Relaxed crystal structures

HfTiV (Imma), relaxed in r2SCAN:
{"group": "Imma", "cell": {"a": 5.627, "b": 5.232, "c": 7.41}, "sites": [["Hf", "4e", 0, 0.25, 0.3757], ["V", "4a", 0, 0, 0], ["Ti", "4d", 0.25, 0.25, 0.75]]}
